Relaxed surfaces of HgMgTe2 (I-42d)

Miller indices refer to the conventional cell with roughly a = 6.5 Å, c = 13.0 Å. A slab's termination, or an adsorbate's site, needn't be the most stable one. Unless it was free, the lattice is the bulk crystal's, which may come from another functional.

A (110) slab (6 Hg, 6 Mg and 12 Te atoms), relaxed in r2SCAN:
24
Lattice="8.0015 0 0 -2.7185 7.5255 0 0 0 25.8794" pbc="T T F"
Te -1.375 6.573 6.913
Te 3.946 2.89 7.026
Hg 3.697 0.246 7.822
Mg 6.328 3.987 7.819
Hg -2.603 7.417 9.27
Mg 2.701 3.705 9.37
Te 0.076 2.758 9.529
Te 2.697 6.5 9.614
Te 4.048 2.746 11.677
Te -1.306 6.564 11.736
Hg -1.256 3.716 11.906
Mg 1.345 7.468 11.88
Hg 2.745 3.716 13.974
Mg -2.656 7.468 13.999
Te 2.695 6.564 14.144
Te 0.047 2.746 14.202
Te -1.303 6.5 16.265
Te 4.077 2.758 16.35
Mg -1.299 3.705 16.51
Hg 1.398 7.417 16.609
Hg 7.697 0.246 18.058
Mg 2.327 3.987 18.06
Te -0.055 2.89 18.853
Te 2.626 6.573 18.966

A (102) slab (10 Hg, 10 Mg and 20 Te atoms), relaxed in r2SCAN:
40
Lattice="6.5017 0 0 0 18.4564 0 0 0 23.6142" pbc="T T F"
Te 4.868 2.328 6.936
Te 4.879 6.917 6.977
Te 4.795 16.149 7.003
Te 4.799 11.484 7.059
Mg 6.153 4.618 7.745
Mg 6.134 9.212 7.791
Hg 6.075 13.829 7.804
Hg 6.131 18.443 7.781
Hg 3.483 2.362 9.368
Hg 3.49 6.916 9.413
Mg 3.365 11.535 9.432
Mg 3.357 16.174 9.394
Te 1.785 0.029 9.544
Te 1.723 4.636 9.534
Te 1.765 9.236 9.507
Te 1.793 13.855 9.509
Te 4.962 16.233 11.734
Mg 0.137 0.042 11.788
Te 5.021 2.34 11.807
Mg 0.137 4.639 11.827
Hg 0.095 9.256 11.816
Te 4.902 11.569 11.807
Hg 0.095 13.881 11.799
Te 4.962 6.904 11.88
Te 1.723 0.045 14.08
Te 1.785 4.652 14.07
Te 1.793 9.283 14.105
Te 1.765 13.901 14.107
Hg 3.483 2.318 14.246
Mg 3.357 6.963 14.22
Mg 3.365 11.602 14.182
Hg 3.49 16.221 14.201
Hg 6.131 4.694 15.833
Hg 6.075 9.309 15.81
Mg 6.134 13.926 15.823
Mg 6.153 0.063 15.869
Te 4.795 6.988 16.612
Te 4.799 11.653 16.555
Te 4.879 16.221 16.637
Te 4.868 2.353 16.679

A (100) slab (8 Hg, 8 Mg and 16 Te atoms), relaxed in r2SCAN:
32
Lattice="6.5017 0 0 0 13.0978 0 0 0 27.3233" pbc="T T F"
Hg 6.426 0.058 8.572
Te 1.677 8.27 8.608
Te 4.911 4.759 8.726
Te 4.589 11.257 8.681
Te 1.838 1.867 8.775
Mg 6.488 6.601 9.959
Hg 3.227 6.49 10.111
Hg 0.071 9.909 10.241
Mg 6.491 3.235 10.435
Mg 3.197 13.07 10.362
Te 4.871 1.548 11.988
Te 1.527 4.987 12.043
Te 4.965 8.111 12.022
Te 1.637 11.462 12.047
Mg 3.279 9.776 13.543
Hg 3.324 3.228 13.633
Hg 0.073 0.047 13.69
Mg 0.028 6.596 13.78
Te 1.62 1.727 15.335
Te 4.888 4.91 15.277
Te 1.714 8.262 15.301
Te 4.778 11.385 15.28
Mg 3.24 0.04 16.889
Mg 6.448 3.302 16.961
Hg 3.322 6.464 17.082
Hg 6.478 9.882 17.212
Mg 3.237 9.771 17.364
Te 5.089 1.407 18.548
Te 1.338 5.116 18.642
Te 1.66 11.614 18.598
Te 4.928 8.102 18.715
Hg 3.175 3.216 18.752

A (101) slab (12 Hg, 12 Mg and 24 Te atoms), relaxed in r2SCAN:
48
Lattice="6.5017 0 0 0 14.6228 0 0 0 31.7909" pbc="T T F"
Te 5.215 13.004 7.302
Te 1.203 0.473 8.334
Hg 5.744 10.585 8.323
Te 4.698 8.045 8.416
Hg 3.161 2.229 9.015
Mg 3.197 13.208 9.168
Mg 6.186 6.324 9.851
Te 1.717 10.948 9.968
Te 5.16 3.745 10.194
Mg 3.317 8.818 10.723
Mg 0.097 1.332 10.76
Te 1.801 6.586 11.537
Te 4.8 13.939 11.461
Hg 0.122 11.82 12.098
Hg 3.354 4.257 12.426
Te 4.904 9.6 12.91
Te 1.645 2.112 12.981
Hg 0.076 7.467 13.661
Hg 3.373 14.53 13.802
Te 4.996 5.197 14.52
Te 1.611 12.424 14.484
Mg 0.075 2.976 15.139
Mg 3.313 10.292 15.11
Te 5.01 0.796 15.928
Te 1.759 8.088 15.863
Mg 3.325 5.907 16.652
Mg 0.063 13.214 16.681
Te 1.745 3.686 17.271
Te 4.861 11.082 17.306
Hg 0.123 8.976 17.989
Hg 3.327 1.416 18.13
Te 4.895 6.771 18.81
Te 1.654 13.906 18.881
Hg 0.104 4.626 19.365
Hg 3.373 11.686 19.693
Te 5.051 2.297 20.254
Te 1.55 9.567 20.33
Mg 3.348 7.551 21.031
Mg 0.066 0.065 21.068
Te 1.909 5.139 21.597
Te 4.968 12.558 21.823
Mg 2.935 2.56 21.94
Mg 6.448 10.298 22.623
Hg 6.412 6.654 22.776
Te 1.447 0.838 23.375
Te 4.454 8.41 23.457
Hg 2.493 12.921 23.468
Te 1.964 10.502 24.489
